Relaxed point defects in ThUCu4Si4 (P4/mmm)

Each is one defect in a periodic cell, named by the atoms that it adds and removes. Nearby atoms may have rearranged, and its site needn't be the most stable one. Unless it was free, the lattice is the bulk crystal's, which may come from another functional.

One interstitial Fe atom (Cu32FeSi32Th8U8, net moment 1.8 μB), relaxed in r2SCAN with the lattice free:
81
Lattice="-4.0809 -4.0953 -9.868 0 0 19.7361 -16.2643 -0.0586 -9.868" pbc="T T T"
Th -20.341 -4.152 -19.709
Cu -18.309 -4.13 -17.304
Si -16.246 -4.111 -16.008
Si -16.246 -4.111 -13.598
Cu -18.309 -4.13 -12.302
Cu -16.249 -2.066 -12.331
Si -14.234 -2.089 -11.056
Th -20.341 -4.152 -9.897
Th -8.142 -4.107 -9.875
Si -10.159 -2.081 -8.671
Si -14.236 -2.101 -8.631
Cu -10.165 -4.108 -7.405
Cu -16.302 -2.127 -7.399
Cu -12.169 -2.104 -7.391
Cu -8.135 -2.063 -7.399
Si -8.143 -4.099 -6.121
Si -4.108 -4.075 -6.139
U -14.226 -2.333 -4.935
U -10.152 -2.091 -4.935
U -6.106 -2.052 -4.935
Fe -14.229 -0.341 -4.935
Si -8.133 -0.033 -3.751
Si -8.143 -4.099 -3.749
Si -4.108 -4.075 -3.731
Cu -10.165 -4.108 -2.465
Cu -16.302 -2.127 -2.471
Cu -12.169 -2.104 -2.478
Cu -8.135 -2.063 -2.471
Cu -4.082 -2.031 -2.475
Cu -6.103 -0.033 -2.469
Cu -10.141 -0.04 -2.445
Si -14.236 -2.101 -1.239
Si -10.159 -2.081 -1.199
Si -6.107 -2.061 -1.21
Si -2.035 -2.027 -1.229
Th -8.142 -4.107 0.005
Th -12.196 -0.05 -0.02
Th -8.131 -0.033 0.011
Si -14.234 -2.089 1.186
Si -10.172 -2.093 1.208
Si -2.047 -2.055 1.192
Si -6.103 -2.047 1.198
Cu -2.051 -0.015 2.449
Cu -6.105 -4.063 2.453
Cu -16.249 -2.066 2.461
Cu -12.211 -2.104 2.457
Cu -8.134 -2.077 2.46
Cu -4.076 -2.034 2.456
Cu -14.227 -0.052 2.451
Cu -10.163 -0.073 2.47
Si -8.152 -4.084 3.743
Si -4.061 -4.058 3.741
Si -12.213 -0.082 3.742
Si -8.108 -0.069 3.742
U -14.246 -2.09 4.933
U -10.174 -2.103 4.933
U -6.106 -2.04 4.933
U -2.048 -2.027 4.933
Si -8.152 -4.084 6.123
Si -4.061 -4.058 6.126
Si -12.213 -0.082 6.124
Si -8.108 -0.069 6.124
Cu -6.105 -4.063 7.413
Cu -12.211 -2.104 7.409
Cu -8.134 -2.077 7.406
Cu -4.076 -2.034 7.41
Cu -14.227 -0.052 7.415
Cu -10.163 -0.073 7.397
Cu -2.051 -0.015 7.417
Si -10.172 -2.093 8.658
Si -2.047 -2.055 8.675
Si -6.103 -2.047 8.668
Th -12.196 -0.05 9.886
Th -8.131 -0.033 9.855
Si -6.107 -2.061 11.076
Si -2.035 -2.027 11.095
Cu -4.082 -2.031 12.341
Cu -10.141 -0.04 12.311
Cu -6.103 -0.033 12.335
Si -8.133 -0.033 13.617
U -2.029 -1.856 14.801
